Relaxed structures: amorphous SiO2/HfO2 with an oxide layer of 50% Nd and 50% Ra

Each slab has the added oxide between SiO2 below and HfO2 above. Learned potentials melted, quenched and relaxed it. DFT then relaxed only its middle, for up to 12 steps.

A slab (Hf24Nd4O106Ra4Si24), relaxed in r2SCAN:
162
Lattice="10.5 0 0 0 10.5 0 0 0 30" pbc="T T F"
O 8.869 8.301 5.435
O 10.175 5.834 5.556
O 0.759 0.532 5.692
O 0.396 3.266 5.738
O 6.502 7.397 5.682
O 6.655 10.052 5.685
O 6.299 2.237 5.821
O 8.28 4 5.836
O 0.887 8.255 5.997
Si 10.03 7.358 6.123
Si 7.415 8.677 6.079
Si 9.808 4.388 6.231
O 5.803 4.938 6.234
Si 6.811 3.659 6.428
Si 0.844 1.93 6.543
Si 6.358 0.833 6.666
Si 0.954 9.727 6.678
Si 6.037 6.415 6.877
O 2.39 1.992 7.106
O 2.43 9.941 7.346
O 4.859 0.7 7.382
O 4.779 7.23 7.519
O 7.738 0.859 7.565
O 10.222 1.77 7.743
O 9.678 7.114 7.686
O 7.6 8.695 7.722
O 10.159 9.803 7.7
Si 3.263 0.778 7.817
O 9.866 4.404 7.845
O 6.827 3.411 8.024
O 7.197 6.24 8.036
Si 9.21 0.554 8.212
Si 8.287 7.394 8.454
O 2.878 5.903 8.587
O 4.265 3.652 8.843
Si 3.914 7.117 8.862
O 1.611 3.766 9.101
Si 5.769 3.124 9.221
Si 0.064 4.211 9.286
O 3.381 0.571 9.419
Si 2.994 4.498 9.433
O 3.197 8.407 9.533
O 9.224 0.588 9.813
O 6.015 1.662 9.88
O 8.057 8.088 9.944
O 5.503 9.259 9.939
O 4.986 6.504 10.008
O 9.913 3.035 10.124
O 10.442 5.575 10.185
Si 3.949 9.744 10.214
O 6.131 4.039 10.454
Si 6.888 8.97 10.731
Si 9.434 1.766 10.946
Si 5.846 5.505 10.948
O 3.133 4.731 11.038
O 7.357 5.953 11.181
O 7.309 10.382 11.306
Si 6.665 1.375 11.381
O 8.038 2.21 11.657
O 3.566 9.959 11.74
Si 10.203 5.686 11.815
O 10.481 1.189 12.033
O 9.392 7.149 12.111
Ra 1.149 8.77 12.148
O 6.714 8.137 12.163
O 9.337 4.506 12.376
O 5.191 5.303 12.429
Si 7.814 6.905 12.389
O 5.644 1.577 12.56
Si 3.614 4.716 12.62
O 1.063 5.987 12.601
O 3.235 3.34 13.305
Nd 3.788 1.02 13.632
O 3.29 5.972 13.638
Si 10.332 0.772 13.667
O 9.673 9.821 13.724
O 7.505 6.46 13.887
O 1.415 0.636 14.145
Nd 5.167 7.212 14.213
Nd 8.357 3.975 14.288
O 9.578 1.981 14.449
O 4.022 9.189 14.583
Hf 1.438 5.986 14.655
O 1.219 7.851 14.993
O 10.221 5.136 15.134
O 6.273 3.704 15.283
Ra 9.038 8.169 15.624
Ra 0.998 2.844 15.978
O 2.514 5.248 16.244
O 5.985 6.44 16.241
Nd 2.435 9.459 16.162
O 3.136 1.292 16.346
O 6.336 9.311 16.987
O 0.174 9.831 16.999
Hf 6.248 4.248 17.064
O 8.19 4.344 17.352
Hf 5.743 7.618 17.804
O 3.595 7.703 17.785
O 5.41 2.388 17.881
Hf 2.655 5.784 18.128
O 0.663 6.079 18.129
Hf 3.515 1.827 18.193
O 8.172 1.213 18.271
O 4.819 5.345 18.269
O 7.848 6.979 18.287
O 1.109 1.482 18.401
Hf 6.241 0.247 18.515
Hf 9.947 0.268 18.523
O 4.245 0.042 18.556
Hf 9.369 5.499 18.65
O 2.545 3.709 18.82
O 6.324 8.951 19.504
O 9.829 3.757 19.567
O 9.434 9.233 19.594
O 6.689 3.924 19.817
Hf 8.047 2.528 19.982
Hf 1.122 2.674 20.022
Hf 8.044 7.968 20.065
Hf 5.014 4.99 20.211
Ra 2.955 8.993 20.195
O 3.16 6.087 20.294
O 6.602 1.151 20.383
O 2.72 1.454 20.422
O 9.424 6.456 20.413
O 9.923 1.383 20.453
O 6.23 6.472 20.513
O 1.101 2.61 22.115
O 4.605 2.605 22.115
O 8.11 2.609 22.119
O 1.105 7.86 22.128
O 4.607 7.855 22.124
O 8.113 7.858 22.123
O 1.109 0.08 22.315
O 4.61 0.078 22.309
O 8.113 0.08 22.313
O 1.109 5.333 22.323
O 4.605 5.329 22.313
O 8.11 5.332 22.318
Hf 2.86 1.195 22.595
Hf 6.361 1.196 22.598
Hf 9.861 1.199 22.601
Hf 2.858 6.447 22.611
Hf 6.357 6.446 22.604
Hf 9.859 6.449 22.612
Hf 1.107 3.857 23.705
Hf 4.606 3.857 23.701
Hf 8.107 3.86 23.705
Hf 1.11 9.114 23.71
Hf 4.611 9.111 23.705
Hf 8.112 9.112 23.706
O 2.855 2.564 24.066
O 6.357 2.565 24.071
O 9.857 2.567 24.076
O 2.859 5.006 24.138
O 6.354 5.006 24.128
O 9.857 5.008 24.137
O 2.86 7.819 24.081
O 6.362 7.816 24.076
O 9.859 7.819 24.085
O 2.863 10.261 24.129
O 6.361 10.258 24.127
O 9.861 10.263 24.133

A slab (Hf24Nd4O106Ra4Si24), relaxed in r2SCAN:
162
Lattice="10.5 0 0 0 10.5 0 0 0 30" pbc="T T F"
O 4.819 0.511 5.413
O 2.461 5.691 5.577
O 5.513 8.206 5.565
O 2.208 0.648 5.741
O 7.657 6.452 5.718
O 1.726 8.403 5.68
O 7.354 10.024 5.681
O 10.147 10.12 5.653
O 3.628 3.132 5.767
O 5.112 5.533 5.754
O 10.402 6.494 5.947
Si 5.764 9.775 6.009
Si 3.611 1.467 6.09
Si 3.704 4.766 6.18
Si 6.106 6.777 6.157
Si 1.471 6.856 6.215
Si 1.202 9.896 6.16
Si 8.765 9.824 6.498
Si 8.962 6.721 6.689
O 1.49 3.004 7.108
O 8.879 8.307 7.094
O 5.441 9.821 7.616
O 8.666 0.412 7.688
O 3.866 1.414 7.69
O 8.414 3.063 7.835
O 3.632 4.993 7.8
O 1.766 6.825 7.824
O 6.324 6.992 7.763
O 1.096 9.805 7.764
O 8.94 5.704 7.969
Si 5.03 0.634 8.507
Si 7.987 1.631 8.484
O 6.371 1.542 8.557
Si 1.207 2.817 8.59
Si 3.048 6.274 8.645
Si 8.961 4.293 8.765
O 4.09 7.516 8.843
O 0.04 3.918 9.126
O 0.585 1.42 9.178
Si 0.761 10.333 9.227
Si 5.676 7.016 9.252
O 2.434 2.88 9.792
O 4.36 0.717 9.989
O 9.904 9.862 9.992
O 8.413 1.546 10.066
O 5.043 3.277 10.147
O 2.505 5.858 10.138
O 7.105 7.247 10.08
O 2.047 9.807 10.101
O 8.142 4.703 10.156
Si 3.832 2.255 10.334
O 5.052 6.071 10.525
Si 9.118 0.398 11.01
Si 7.982 6.167 10.969
O 9.535 6.651 11.238
Si 3.565 6.309 11.295
Si 2.245 9.144 11.538
O 3.267 7.884 11.609
O 7.952 9.992 11.76
Ra 0.743 3.65 11.898
O 3.649 2.213 11.993
Nd 5.612 4.141 12.008
O 0.728 8.764 12.009
O 10.085 1.109 12.085
O 7.249 5.756 12.355
Si 10.282 7.507 12.41
O 3.668 5.224 12.463
O 2.712 10.237 12.646
O 0.908 6.559 13.126
Si 3.22 1.207 13.234
O 9.08 8.142 13.288
Si 7.923 9.369 13.281
O 6.549 8.672 13.776
O 1.91 1.877 13.907
Nd 0.33 0.013 14.152
O 4.423 0.921 14.223
O 8.478 10.487 14.281
Si 1.809 7.145 14.511
O 3.401 7.324 14.557
O 8.494 4.4 14.874
Nd 7.119 6.4 14.857
O 1.228 8.579 14.887
Nd 4.664 9.187 15.146
O 1.255 5.932 15.464
O 8.913 6.921 15.915
Ra 7.963 1.933 15.99
Ra 2.968 3.767 15.994
Hf 9.892 5.177 15.997
O 0.062 0.5 16.333
O 5.821 7.614 16.41
O 5.639 4.213 16.514
O 0.306 3.52 16.647
O 5.564 0.216 16.755
Ra 0.574 7.793 17.643
Hf 0.705 0.699 18.123
O 9.719 5.38 18.072
O 2.26 9.819 18.117
O 1.99 2.339 18.315
O 1.953 5.362 18.281
O 7.262 5.813 18.311
Hf 6.148 7.543 18.348
Hf 5.907 4.295 18.412
O 7.405 9.24 18.38
O 6.821 2.307 18.482
Hf 5.987 0.258 18.619
O 9.756 2.099 18.712
Hf 0.477 3.907 18.684
O 4.762 6.143 18.881
O 4.884 8.962 19.079
O 10.076 9.938 19.135
O 4.24 3.774 19.423
O 4.394 0.806 19.755
Hf 3.083 5.669 19.828
Hf 8.567 5.797 19.908
Hf 3.109 9.478 19.858
Hf 3.076 2.268 20.004
Hf 8.255 2.445 19.991
O 9.679 7.42 19.972
Hf 8.579 9.103 20.03
O 2.356 7.579 20.226
O 9.613 4.071 20.255
O 7.413 0.53 20.393
O 1.853 0.588 20.448
O 7.066 4.109 20.385
O 7.126 7.491 20.401
O 1.846 3.997 20.456
O 3.086 2.298 22.068
O 8.338 2.299 22.086
O 3.081 5.797 22.067
O 8.334 5.802 22.085
O 3.087 9.311 22.069
O 8.342 9.308 22.086
O 0.556 2.298 22.272
O 5.812 2.3 22.278
O 0.553 5.797 22.268
O 5.808 5.802 22.272
O 0.559 9.3 22.274
O 5.813 9.303 22.277
Hf 1.673 0.55 22.554
Hf 6.928 0.551 22.571
Hf 1.669 4.048 22.552
Hf 6.924 4.051 22.568
Hf 1.668 7.549 22.55
Hf 6.923 7.551 22.569
Hf 4.333 2.3 23.659
Hf 9.59 2.296 23.669
Hf 4.332 5.8 23.656
Hf 9.588 5.796 23.668
Hf 4.336 9.303 23.657
Hf 9.592 9.298 23.669
O 3.042 0.555 24.029
O 8.296 0.551 24.047
O 8.292 4.05 24.042
O 3.039 4.051 24.025
O 3.039 7.552 24.019
O 8.293 7.551 24.042
O 0.239 0.547 24.089
O 5.482 0.55 24.091
O 0.235 4.047 24.086
O 5.478 4.053 24.086
O 0.235 7.545 24.084
O 5.478 7.551 24.087

A slab (Hf24Nd4O106Ra4Si24), relaxed in r2SCAN:
162
Lattice="10.5 0 0 0 10.5 0 0 0 30" pbc="T T F"
O 3.032 5.545 5.398
O 1.016 7.548 5.433
O 3.666 2.724 5.475
O 10.329 9.98 5.624
O 8.821 7.913 5.699
O 6.169 8.656 5.823
O 4.324 0.111 5.86
O 1.853 0.997 6.006
O 9.912 2.078 6.12
O 6.963 6.157 6.063
Si 2.386 6.914 6.08
O 3.54 8.05 6.061
Si 10.304 8.427 6.101
Si 3.625 4.202 6.165
Si 3.38 1.358 6.327
Si 0.332 0.782 6.442
Si 7.364 7.682 6.367
Si 4.714 9.126 6.404
O 5.187 4.408 6.532
O 7.902 3.769 6.551
O 10.488 4.592 6.843
Si 6.7 4.818 6.909
Si 9.413 3.357 6.987
O 2.556 3.998 7.388
O 1.871 6.428 7.564
O 10.494 8.426 7.732
Si 1.29 4.928 7.8
O 3.558 1.579 7.934
O 0.295 0.471 8.045
O 7.48 7.823 7.966
O 4.841 9.188 8.006
O 9.469 2.91 8.548
O 6.757 5.049 8.52
Si 10.331 9.633 8.821
O 4.723 3.605 9.148
Si 4.085 2.005 9.364
O 0.983 4.934 9.375
O 8.836 9.603 9.371
Si 7.687 8.434 9.476
Si 5.048 9.816 9.472
O 5.286 0.932 9.627
Si 6.157 4.187 9.73
O 1.026 9.697 9.946
O 6.356 9.13 10.048
O 7.265 3.048 10.117
Si 8.919 3.052 10.054
O 3.698 9.408 10.267
O 2.848 1.381 10.378
O 9.252 4.601 10.561
Si 2.388 10.269 10.632
Si 0.176 5.382 10.703
O 8.073 7.434 10.665
O 5.979 5.148 10.997
O 9.528 2.064 11.139
O 10.441 6.942 11.052
O 3.525 5.362 11.828
Si 9.162 7.626 11.907
O 0.958 4.779 11.986
O 2.011 9.9 12.192
Si 5.069 5.448 12.313
O 9.372 9.19 12.32
Si 2.22 5.411 12.804
O 5.363 6.951 12.843
Nd 10.336 0.844 12.906
Ra 8.188 3.991 13.065
O 1.9 7.016 13.086
O 8.735 6.863 13.268
Si 2.098 8.634 13.33
O 5.531 4.386 13.431
O 3.639 8.745 13.777
O 8.321 1.132 13.951
O 2.53 4.427 14.027
Si 4.92 7.796 14.169
O 10.334 2.757 14.365
O 0.997 9.161 14.361
O 5.998 8.916 14.51
Nd 8.201 9.329 14.504
O 4.563 6.713 15.361
O 2.032 1.27 15.536
Hf 1.46 3.39 15.488
Nd 5.292 4.51 15.712
O 9.806 0.083 15.806
Ra 4.613 0.426 15.807
O 7.508 3.524 15.804
Hf 8.863 1.907 15.871
O 0.895 5.247 15.944
Ra 9.023 6.097 16.254
Hf 1.226 10.095 16.272
O 2.914 9.07 16.447
O 7.303 0.577 16.462
O 3.409 3.592 16.609
Nd 2.392 6.864 16.742
O 7.675 8.483 16.676
O 0.061 2.723 16.914
O 0.333 7.982 17.123
Si 7.37 9.818 17.509
O 5.553 4.619 18.128
O 5.947 9.909 18.343
O 1.072 10.168 18.361
O 8.603 2.178 18.514
O 1.696 4.618 18.51
O 8.647 10.038 18.543
O 8.975 4.63 18.557
Hf 3.643 3.576 18.658
Hf 0.079 3.259 18.826
O 5.141 2.175 18.882
Hf 10.129 8.593 18.874
Hf 7.029 3.419 19.025
O 3.045 6.951 18.959
O 2.3 2.131 19.064
O 8.421 7.385 19.131
Ra 5.593 7.161 19.712
Hf 1.701 0.522 20.045
O 0.295 7.065 20.016
Hf 5.497 0.529 20.076
Hf 1.925 5.824 20.105
Hf 8.726 0.817 20.152
O 0.025 1.815 20.229
Hf 9.039 5.85 20.159
O 7.041 1.956 20.464
O 3.534 4.555 20.505
O 7.243 4.761 20.517
O 3.624 10.228 20.482
O 0.144 4.557 20.605
O 10.467 9.809 20.604
O 7.096 9.901 20.676
O 5.356 0.612 22.246
O 5.355 5.857 22.247
O 1.849 0.61 22.251
O 8.859 0.607 22.255
O 1.845 5.858 22.251
O 8.851 5.857 22.251
O 1.849 3.333 22.44
O 5.352 3.336 22.44
O 8.85 3.329 22.44
O 1.854 8.585 22.442
O 5.358 8.587 22.431
O 8.86 8.582 22.442
Hf 0.099 4.452 22.733
Hf 3.6 4.453 22.733
Hf 7.104 4.454 22.734
Hf 0.106 9.705 22.74
Hf 3.607 9.705 22.729
Hf 7.11 9.705 22.729
Hf 1.852 1.869 23.832
Hf 5.354 1.87 23.829
Hf 8.852 1.868 23.835
Hf 1.85 7.119 23.831
Hf 5.353 7.122 23.824
Hf 8.853 7.117 23.833
O 0.107 0.58 24.212
O 3.608 0.581 24.197
O 7.104 0.581 24.198
O 0.101 5.828 24.203
O 3.601 5.833 24.197
O 7.104 5.831 24.203
O 0.1 3.021 24.26
O 3.601 3.022 24.26
O 7.101 3.022 24.264
O 0.103 8.27 24.267
O 3.607 8.272 24.254
O 7.101 8.273 24.255

A slab (Hf24Nd4O106Ra4Si24), relaxed in r2SCAN:
162
Lattice="10.5 0 0 0 10.5 0 0 0 30" pbc="T T F"
O 9.397 2.346 5.405
O 0.727 4.237 5.439
O 8.346 4.826 5.412
Si 9.644 3.925 5.807
O 1.41 1.772 5.875
O 10.32 10.194 5.896
O 6.551 6.678 6.019
O 3.377 3.662 6.083
Si 10.37 1.303 6.191
Si 1.814 3.294 6.285
O 2.364 9.515 6.4
Si 7.235 5.285 6.529
O 4.699 8.564 6.624
O 6.019 4.172 6.674
O 4.219 6.012 6.944
Si 0.819 9.331 6.851
Si 5.361 7.169 7.011
Si 4.443 4.417 7.066
O 0.429 7.787 7.179
O 9.6 4.135 7.394
Si 3.451 9.07 7.528
O 9.992 1.498 7.773
O 1.483 3.366 7.883
O 7.773 5.666 8.038
O 2.749 7.837 8.366
O 0.869 9.965 8.351
Si 0.24 4.218 8.513
Si 1.226 7.245 8.528
O 5.928 7.349 8.539
O 4.053 10.207 8.531
O 4.112 3.984 8.591
O 0.948 5.666 8.624
O 8.162 8.469 8.651
Si 7.489 6.998 8.899
Si 10.428 0.563 9.026
O 6.474 0.084 9.297
Si 7.746 9.678 9.671
O 9.091 0.063 9.788
Si 4.911 0.201 9.773
O 4.594 1.758 9.872
O 9.993 3.892 9.883
O 0.758 7.792 9.936
Si 4.18 3.28 10.077
O 0.871 1.272 10.179
O 8.039 6.519 10.34
O 2.636 3.329 10.651
O 7.194 8.967 11.029
O 4.331 9.948 11.071
O 5.344 3.738 11.193
Si 1.556 2.27 11.332
Nd 2.01 8.91 11.337
Si 9.595 3.971 11.444
O 8.071 3.461 11.642
Si 8.813 6.862 11.713
O 9.7 8.201 11.856
O 0.315 3.09 12.093
O 9.613 5.49 12.108
O 6.487 1.534 12.329
Si 6.544 3.249 12.258
O 2.375 1.411 12.396
O 5.12 7.751 12.43
Si 6.573 8.398 12.397
O 8.888 0.129 12.782
O 7.574 7.145 12.782
O 2.583 7.383 12.898
Si 9.825 9.295 13.11
O 0.861 9.718 13.124
Nd 4.279 0.549 13.215
Si 7.461 0.622 13.359
O 6.558 9.687 13.424
Si 3.988 7.606 13.62
O 6.406 3.783 13.75
O 9.369 8.517 14.424
O 3.928 9.035 14.449
O 4.499 6.429 14.587
O 7.441 1.284 14.785
Ra 8.025 5.819 15.146
O 4.216 1.341 15.286
Ra 1.237 8.232 15.75
Ra 1.725 2.485 15.896
O 4.057 4.241 16.001
Nd 5.805 2.683 16.052
Si 4.381 5.808 16.121
Ra 8.313 9.717 16.485
O 5.899 6.13 16.72
O 9.836 6.671 16.736
O 9.989 1.172 16.828
O 3.167 6.653 16.83
Nd 4.389 9.848 16.802
O 6.245 0.608 17.173
O 2.443 0.277 17.284
O 5.03 2.742 18.513
O 8.035 5.298 18.516
O 1.149 2.552 18.649
O 7.984 2.59 18.644
O 1.048 5.261 18.571
O 1.139 7.822 18.584
O 7.938 7.839 18.592
O 4.779 8.094 18.558
Hf 9.775 1.484 18.715
Hf 9.774 6.464 18.666
O 4.511 5.397 18.786
Hf 2.732 6.363 18.899
Hf 6.283 6.42 18.852
O 4.451 0.261 19.023
O 8.354 0.052 19.134
Hf 6.367 1.211 19.137
Hf 2.503 0.99 19.213
O 0.597 0.081 19.471
Hf 4.6 3.849 20.165
Hf 1.02 3.908 20.205
Hf 8.075 3.929 20.192
O 9.797 5.062 20.349
Hf 1.14 8.859 20.288
Hf 7.919 8.94 20.268
Hf 4.578 9.116 20.281
O 2.762 4.919 20.417
O 6.343 5.003 20.388
O 6.31 10.184 20.538
O 2.901 2.413 20.647
O 9.815 2.506 20.647
O 2.857 7.594 20.614
O 9.781 7.92 20.592
O 2.755 10.069 20.618
O 6.298 7.647 20.667
O 6.334 2.484 20.751
O 1.067 3.587 22.355
O 4.573 3.583 22.352
O 8.073 3.584 22.353
O 1.065 8.838 22.367
O 4.572 8.834 22.364
O 8.073 8.836 22.366
O 4.574 1.056 22.55
O 1.074 1.058 22.553
O 8.075 1.056 22.553
O 1.075 6.311 22.56
O 4.575 6.309 22.556
O 8.076 6.31 22.558
Hf 2.824 2.172 22.835
Hf 6.326 2.171 22.836
Hf 9.824 2.174 22.838
Hf 2.824 7.424 22.85
Hf 6.326 7.423 22.849
Hf 9.824 7.427 22.853
Hf 1.075 4.835 23.942
Hf 4.575 4.834 23.938
Hf 8.076 4.833 23.941
Hf 1.073 10.091 23.948
Hf 4.574 10.09 23.945
Hf 8.075 10.089 23.947
O 2.824 3.541 24.306
O 6.324 3.54 24.308
O 9.823 3.542 24.313
O 2.822 8.795 24.32
O 6.323 8.794 24.321
O 9.822 8.795 24.328
O 2.825 0.737 24.366
O 6.323 0.736 24.367
O 9.825 0.738 24.369
O 2.828 5.982 24.372
O 6.325 5.98 24.371
O 9.826 5.982 24.373

A slab (Hf24Nd4O106Ra4Si24), relaxed in r2SCAN:
162
Lattice="10.5 0 0 0 10.5 0 0 0 30" pbc="T T F"
O 9.19 0.723 5.393
O 6.332 1.3 5.372
O 3.861 0.31 5.535
O 1.359 10.039 5.619
O 3.289 8.157 5.799
O 3.444 5.372 5.952
Si 7.74 1.018 6.146
Si 4.929 1.329 6.226
Si 2.856 9.693 6.181
Si 10.483 0.13 6.264
O 4.402 2.863 6.306
Si 3.821 6.833 6.578
O 5.456 6.79 6.595
Si 3.469 4.04 6.901
O 7.414 4.981 6.865
O 7.447 10.14 6.928
O 1.947 3.514 6.951
O 8.003 7.577 6.961
O 0.426 1.409 7.134
O 7.867 2.301 7.133
O 9.841 3.925 7.099
O 9.927 9.384 7.137
Si 6.879 6.454 7.29
Si 0.567 2.962 7.525
Si 8.284 3.799 7.561
Si 8.409 9.022 7.566
O 5.157 0.792 7.759
O 3.045 9.826 7.812
O 3.082 6.84 8.056
O 3.98 4.497 8.406
O 5.314 8.679 8.579
Si 4.472 10.071 8.585
O 6.716 6.516 8.909
O 0.556 2.949 9.143
O 8.104 3.951 9.152
O 8.279 9.181 9.158
Si 2.944 6.968 9.638
Si 5.773 7.578 9.678
O 1.653 0.548 9.909
Si 3.49 4.374 10.036
O 4.515 0.177 10.106
O 2.308 5.559 10.131
O 2.424 8.407 10.065
Si 1.446 2.109 10.183
O 2.865 2.87 10.213
O 4.451 6.901 10.277
O 0.07 9.085 10.324
O 6.121 2.393 10.382
Si 7.395 3.398 10.5
Si 9.085 8.608 10.488
O 8.979 6.991 10.643
Si 1.535 9.615 10.712
O 6.401 8.115 11.063
Si 5.291 1.177 11.158
O 7.282 4.897 11.213
O 8.491 2.486 11.293
O 4.389 4.563 11.353
O 9.92 4.667 11.447
O 0.672 2.322 11.612
Si 8.692 5.726 11.611
O 8.522 9.284 11.852
O 6.362 0.176 11.966
Si 9.804 3.127 11.998
Si 6.95 9.189 12.169
O 1.894 9.812 12.227
O 4.462 1.712 12.396
Nd 5.492 5.9 12.916
O 8.43 6.056 13.162
Ra 2.517 3.091 13.536
O 9.673 3.129 13.583
O 6.531 8.469 13.55
O 6.532 4.132 13.749
O 3.707 7.093 14.231
Nd 2.861 9.471 14.212
Nd 5.899 1.748 14.386
Hf 8.488 4.507 14.584
O 3.904 0.869 15.085
O 1.294 0.22 15.247
Si 6.832 8.756 15.22
O 6.82 10.382 15.357
O 8.312 8.284 15.641
O 7.839 2.741 15.676
O 10.065 4.938 15.745
O 1.972 2.861 16.013
O 5.613 8.026 15.996
O 5.339 3.267 16.061
O 7.429 5.149 16.27
Hf 3.535 7.013 16.277
Ra 9.441 0.803 16.461
O 3.593 5.057 16.531
O 1.545 6.6 16.504
Hf 2.506 1.014 16.619
Si 6.838 3.669 16.59
O 3.041 9.124 16.699
Hf 1.262 4.548 16.947
Nd 9.395 6.886 17.085
Hf 4.303 3.759 17.897
O 0.076 2.95 18.026
O 6.578 3.314 18.128
O 1.441 0.215 18.188
O 3.952 1.748 18.19
Ra 5.979 9.438 18.355
O 2.389 3.905 18.513
O 3.647 7.289 18.456
O 7.707 7.427 18.53
Hf 2.302 8.916 18.619
O 0.069 5.406 18.745
O 0.407 8.133 18.709
O 7.877 0.973 18.919
O 4.813 4.865 19.458
O 3.659 9.979 19.748
Hf 0.695 3.546 19.764
Hf 7.46 2.669 19.875
O 7.865 4.677 19.93
Hf 3.781 1.348 20.213
Hf 7.393 6.488 20.216
Hf 0.492 6.712 20.22
Ra 9.908 10.41 20.2
Hf 3.762 6.287 20.251
O 1.914 5.257 20.547
O 5.591 2.216 20.663
O 2.072 2.262 20.689
O 9.392 2.603 20.686
O 5.57 7.362 20.695
O 2.158 7.836 20.654
O 9.148 7.467 20.8
O 0.388 1.102 22.388
O 3.885 1.103 22.39
O 7.387 1.102 22.389
O 0.389 6.353 22.393
O 3.886 6.352 22.393
O 7.384 6.354 22.393
O 0.386 3.624 22.581
O 3.886 3.624 22.586
O 7.387 3.624 22.584
O 0.386 8.874 22.584
O 3.889 8.877 22.582
O 7.385 8.874 22.587
Hf 2.135 2.506 22.874
Hf 5.636 2.507 22.874
Hf 9.136 2.506 22.873
Hf 2.137 7.757 22.877
Hf 5.635 7.755 22.88
Hf 9.136 7.756 22.878
Hf 0.387 5.09 23.972
Hf 3.886 5.09 23.975
Hf 7.386 5.09 23.973
Hf 0.387 10.341 23.97
Hf 3.888 10.341 23.971
Hf 7.387 10.34 23.972
O 2.135 1.13 24.346
O 5.637 1.124 24.341
O 9.136 1.126 24.342
O 2.136 6.381 24.349
O 5.633 6.375 24.349
O 9.136 6.377 24.347
O 2.134 3.939 24.4
O 5.637 3.935 24.403
O 9.137 3.937 24.401
O 2.138 9.19 24.399
O 5.635 9.184 24.408
O 9.137 9.187 24.404

A slab (Hf24Nd4O106Ra4Si24), relaxed in r2SCAN:
162
Lattice="10.5 0 0 0 10.5 0 0 0 30" pbc="T T F"
O 3.067 4.83 5.364
O 4.667 7.1 5.432
O 5.625 4.54 5.484
O 2.52 8.545 5.559
O 5.421 1.825 5.745
O 1.335 2.779 5.773
O 0.708 10.421 5.816
Si 4.436 5.567 5.878
O 0.04 7.7 5.894
O 4.965 9.688 5.876
O 9.241 5.176 6.004
O 7.597 3.036 6.243
Si 4.02 8.399 6.168
O 3.071 0.876 6.265
Si 5.995 3.208 6.348
Si 1.106 8.886 6.276
Si 1.522 1.25 6.379
Si 2.011 4.146 6.406
Si 4.64 0.647 6.51
Si 10.241 6.297 6.672
O 1.077 5.396 6.86
Si 8.636 4.002 6.974
O 4.352 5.691 7.499
O 9.753 3.099 7.715
O 2.792 3.655 7.759
O 3.855 8.33 7.798
O 1.115 1.322 7.924
O 5.402 3.393 7.873
O 1.316 8.785 7.903
O 5.012 0.699 8.094
O 7.817 4.798 8.13
O 9.558 6.74 8.091
Si 4.153 4.334 8.358
Si 10.461 2.067 8.732
Si 2.661 8.774 8.82
Si 8.626 5.834 9.059
O 3.116 10.178 9.427
O 9.473 1.028 9.509
Si 4.719 0.005 9.554
O 7.587 7.017 9.559
O 5.766 9.236 9.837
O 0.744 2.906 9.899
O 4.144 4.607 9.915
O 2.711 7.791 10.055
O 9.204 4.989 10.303
Si 6.518 7.881 10.436
O 0.932 6.244 10.731
O 5.379 6.814 10.82
O 4.66 0.972 10.864
Si 9.317 0.477 11.05
Si 4.6 5.456 11.232
O 9.695 9.367 11.16
Si 10.218 5.519 11.445
Si 2.142 7.095 11.356
Si 0.938 2.676 11.476
O 7.969 0.765 11.813
O 7.341 8.313 11.784
O 0.019 1.371 11.89
O 2.472 2.296 11.93
O 3.204 6.016 11.895
Si 3.707 1.13 12.222
O 0.345 4.121 12.156
O 9.419 6.741 12.205
O 5.235 4.557 12.344
Si 8.929 8.362 12.25
O 1.724 7.987 12.619
O 3.002 10.201 12.595
O 4.694 1.519 13.416
Nd 6.739 0.348 13.721
Si 2.456 9.052 13.661
O 9.01 9.113 13.665
Ra 7.33 4.758 13.769
Ra 2.875 4.327 14.037
Nd 10.274 0.827 14.313
O 8.482 2.389 14.308
O 3.593 8.312 14.55
O 6.384 8.714 14.747
O 1.387 9.685 14.668
O 1.342 2.25 14.858
O 9.197 6.47 14.889
O 7.898 0.289 15.771
O 4.741 5.47 15.764
Hf 5.134 7.629 15.809
O 0.482 4.695 15.882
O 6.175 2.649 15.977
Nd 8.423 8.46 15.965
Si 9.61 5.507 16.083
Hf 8.117 2.245 16.28
O 8.377 4.42 16.385
O 3.101 3.087 16.48
O 6.892 6.886 16.638
O 10.128 1.536 16.727
Ra 2.903 0.017 16.835
Hf 1.146 2.974 16.77
Hf 4.855 3.735 16.911
O 9.594 6.478 17.442
O 4.861 8.798 17.368
Hf 7.397 5.673 18.163
O 0.909 9.621 18.322
O 8.17 1.846 18.388
O 8.53 9.641 18.401
O 1.476 1.749 18.544
O 4.806 2.244 18.49
O 1.261 4.268 18.453
O 5.578 4.795 18.49
Hf 10.101 0.606 18.72
Nd 6.364 0.37 18.775
O 8.814 4.534 18.955
Hf 0.181 5.857 19.148
O 1.895 6.962 19.259
O 7.322 7.117 19.425
Ra 4.619 7.362 19.935
Hf 1.403 3.114 20.116
Hf 1.329 8.694 20.087
O 10.093 2.001 20.232
Hf 8.341 3.039 20.213
Hf 5.164 3.36 20.157
Hf 8.447 8.578 20.177
O 10.062 7.35 20.283
O 6.611 1.95 20.427
O 3.243 4.015 20.563
O 3.05 9.543 20.566
O 6.751 9.623 20.61
O 10.129 9.901 20.592
O 0.025 4.531 20.71
O 6.761 4.489 20.695
O 1.464 3.219 22.304
O 4.961 3.217 22.305
O 8.461 3.218 22.304
O 1.462 8.469 22.302
O 4.961 8.467 22.303
O 8.462 8.468 22.301
O 1.464 0.496 22.497
O 4.963 0.495 22.498
O 8.462 0.494 22.496
O 1.463 5.745 22.498
O 4.962 5.743 22.5
O 8.463 5.744 22.497
Hf 3.212 4.631 22.789
Hf 6.712 4.631 22.789
Hf 10.213 4.631 22.788
Hf 3.212 9.882 22.787
Hf 6.712 9.882 22.786
Hf 10.213 9.882 22.785
Hf 1.463 1.967 23.887
Hf 4.963 1.966 23.888
Hf 8.463 1.966 23.887
Hf 1.463 7.218 23.887
Hf 4.964 7.217 23.888
Hf 8.463 7.217 23.884
O 3.214 0.82 24.311
O 6.713 0.821 24.311
O 10.212 0.82 24.31
O 3.21 3.262 24.264
O 6.712 3.263 24.263
O 10.212 3.26 24.26
O 3.213 6.07 24.313
O 6.714 6.072 24.311
O 10.213 6.07 24.312
O 3.21 8.512 24.261
O 6.713 8.512 24.26
O 10.211 8.511 24.258
